Relaxed surfaces of Sc2PdAg (Fm-3m)

Miller indices refer to the conventional cell with roughly a = 6.7 Å. A slab's termination, or an adsorbate's site, needn't be the most stable one. Unless it was free, the lattice is the bulk crystal's, which may come from another functional.

A (110) slab (6 Ag, 6 Pd and 12 Sc atoms), relaxed in r2SCAN:
24
Lattice="4.741 0 0 0 6.7048 0 0 0 26.7525" pbc="T T F"
Sc 2.37 1.644 7.441
Sc 2.37 5.061 7.441
Ag 0 3.352 7.542
Pd 0 0 7.778
Pd 2.37 3.352 9.667
Ag 2.37 0 9.8
Sc 0 1.692 9.843
Sc 0 5.012 9.843
Pd 0 0 12.192
Sc 2.37 1.687 12.175
Sc 2.37 5.018 12.175
Ag 0 3.352 12.253
Ag 2.37 0 14.499
Sc 0 1.665 14.578
Pd 2.37 3.352 14.561
Sc 0 5.039 14.578
Sc 2.37 1.66 16.909
Sc 2.37 5.045 16.909
Ag 0 3.352 16.952
Pd 0 0 17.085
Pd 2.37 3.352 18.974
Ag 2.37 0 19.211
Sc 0 1.709 19.311
Sc 0 4.996 19.311

A (110) slab with Ag4Sc4 beyond the crystal's formula (8 Ag, 4 Pd and 12 Sc atoms), relaxed in r2SCAN:
24
Lattice="4.741 0 0 0 6.7048 0 0 0 26.7525" pbc="T T F"
Sc 2.37 1.71 7.403
Sc 2.37 4.995 7.403
Ag 0 3.352 7.535
Ag 0 0 7.606
Ag 2.37 0 9.711
Pd 2.37 3.352 9.66
Sc 0 1.713 9.869
Sc 0 4.992 9.869
Pd 0 0 12.206
Sc 2.37 1.682 12.159
Sc 2.37 5.023 12.159
Ag 0 3.352 12.286
Ag 2.37 0 14.466
Pd 2.37 3.352 14.546
Sc 0 1.67 14.594
Sc 0 5.035 14.594
Sc 2.37 1.64 16.883
Sc 2.37 5.065 16.883
Ag 0 3.352 17.042
Pd 0 0 17.093
Ag 2.37 3.352 19.147
Ag 2.37 0 19.217
Sc 0 1.642 19.349
Sc 0 5.063 19.349

A (110) slab with Pd4Sc4 beyond the crystal's formula (8 Ag, 12 Pd and 20 Sc atoms), relaxed in r2SCAN:
40
Lattice="6.7048 0 0 0 9.482 0 0 0 24.382" pbc="T T F"
Sc 1.682 2.268 7.448
Sc 5.022 2.268 7.448
Sc 1.682 7.214 7.448
Sc 5.022 7.214 7.448
Ag 3.352 4.741 7.506
Pd 3.352 0 7.743
Pd 0 4.741 7.748
Pd 0 0 7.783
Pd 3.352 2.409 9.729
Pd 3.352 7.073 9.729
Ag 0 2.369 9.774
Sc 1.684 4.741 9.8
Sc 5.021 4.741 9.8
Ag 0 7.113 9.774
Sc 1.699 0 9.851
Sc 5.006 0 9.851
Pd 0 0 12.191
Ag 3.352 0 12.191
Sc 1.677 2.382 12.191
Sc 5.028 2.382 12.191
Pd 0 4.741 12.191
Ag 3.352 4.741 12.191
Sc 1.677 7.1 12.191
Sc 5.028 7.1 12.191
Sc 1.699 0 14.531
Sc 5.006 0 14.531
Ag 0 2.369 14.608
Sc 1.684 4.741 14.582
Sc 5.021 4.741 14.582
Ag 0 7.113 14.608
Pd 3.352 2.409 14.653
Pd 3.352 7.073 14.653
Pd 0 0 16.599
Pd 3.352 0 16.639
Pd 0 4.741 16.634
Sc 1.682 2.268 16.934
Sc 5.022 2.268 16.934
Ag 3.352 4.741 16.876
Sc 1.682 7.214 16.934
Sc 5.022 7.214 16.934

A (110) slab with Pd4Sc4 beyond the crystal's formula (4 Ag, 8 Pd and 12 Sc atoms), relaxed in r2SCAN:
24
Lattice="4.741 0 0 0 6.7048 0 0 0 26.7525" pbc="T T F"
Sc 2.37 1.71 7.467
Sc 2.37 4.994 7.467
Pd 0 3.352 7.734
Pd 0 0 7.775
Ag 2.37 0 9.767
Sc 0 1.7 9.824
Pd 2.37 3.352 9.788
Sc 0 5.004 9.824
Pd 0 0 12.238
Sc 2.37 1.676 12.176
Ag 0 3.352 12.224
Sc 2.37 5.028 12.176
Ag 2.37 0 14.528
Pd 2.37 3.352 14.514
Sc 0 1.676 14.577
Sc 0 5.029 14.577
Sc 2.37 1.652 16.928
Sc 2.37 5.053 16.928
Pd 0 0 16.964
Ag 0 3.352 16.986
Pd 2.37 0 19.018
Pd 2.37 3.352 18.977
Sc 0 1.642 19.286
Sc 0 5.063 19.286

A (110) slab with Ag3Pd beyond the crystal's formula (12 Ag, 10 Pd and 18 Sc atoms), relaxed in r2SCAN:
40
Lattice="4.741 0 0 0 13.4095 0 0 0 24.382" pbc="T T F"
Ag 0 3.517 7.373
Sc 2.37 8.241 7.443
Sc 2.37 11.818 7.396
Ag 0 10.022 7.493
Sc 2.37 1.867 7.559
Pd 0 0.098 7.745
Ag 2.37 5.069 7.723
Pd 0 6.814 7.747
Pd 2.37 10.095 9.571
Ag 2.37 0.003 9.74
Sc 0 5.02 9.745
Sc 0 1.693 9.834
Sc 0 8.429 9.821
Sc 0 11.738 9.77
Ag 2.37 6.815 9.931
Pd 2.37 3.212 10.036
Pd 0 6.715 12.136
Sc 2.37 11.706 12.126
Sc 2.37 1.643 12.199
Ag 0 3.352 12.191
Sc 2.37 5.061 12.182
Ag 0 10.057 12.191
Pd 0 13.4 12.246
Sc 2.37 8.408 12.256
Pd 2.37 3.492 14.346
Sc 0 5.012 14.548
Ag 2.37 13.3 14.451
Sc 0 1.684 14.637
Ag 2.37 6.702 14.642
Sc 0 8.377 14.612
Sc 0 11.685 14.561
Pd 2.37 10.019 14.811
Pd 0 6.607 16.637
Pd 0 13.301 16.635
Ag 2.37 1.636 16.659
Sc 2.37 4.838 16.823
Ag 0 10.093 16.889
Sc 2.37 11.873 16.939
Ag 0 3.188 17.009
Sc 2.37 8.296 16.986

A (110) slab with Ag2Sc6 beyond the crystal's formula (10 Ag, 8 Pd and 22 Sc atoms), relaxed in r2SCAN:
40
Lattice="8.2116 0 0 2.7372 7.742 0 0 0 29.123" pbc="T T F"
Sc 4.105 0 9.258
Sc 1.23 1.166 9.801
Ag 6.591 1.757 9.821
Sc 3.965 3.098 9.8
Sc 6.984 4.643 9.801
Ag 4.357 5.984 9.823
Sc 9.717 6.577 9.8
Pd 1.369 3.871 10.206
Pd -0.001 0.001 12.116
Ag 2.785 1.868 12.08
Pd 5.475 3.87 12.116
Ag 8.164 5.874 12.08
Sc 5.474 0.967 12.181
Sc 5.476 6.775 12.182
Sc 8.196 2.892 12.259
Sc 2.754 4.85 12.258
Pd 4.106 0 14.485
Sc 1.378 0.974 14.562
Ag 6.843 1.936 14.561
Sc 4.097 2.897 14.561
Pd 1.369 3.871 14.638
Sc 6.852 4.845 14.562
Ag 4.106 5.807 14.561
Sc 9.571 6.768 14.561
Sc 5.49 0.979 16.864
Sc 8.212 2.904 16.942
Sc 2.736 4.838 16.941
Sc 5.458 6.763 16.865
Pd 0 0.001 17.006
Ag 2.689 2.003 17.043
Pd 5.475 3.87 17.006
Ag 8.259 5.739 17.043
Pd 4.105 0 18.917
Sc 1.509 0.773 19.322
Ag 7.095 2.114 19.302
Sc 4.244 2.705 19.322
Sc 6.706 5.036 19.322
Ag 3.855 5.629 19.3
Sc 9.44 6.97 19.322
Sc 1.369 3.871 19.865
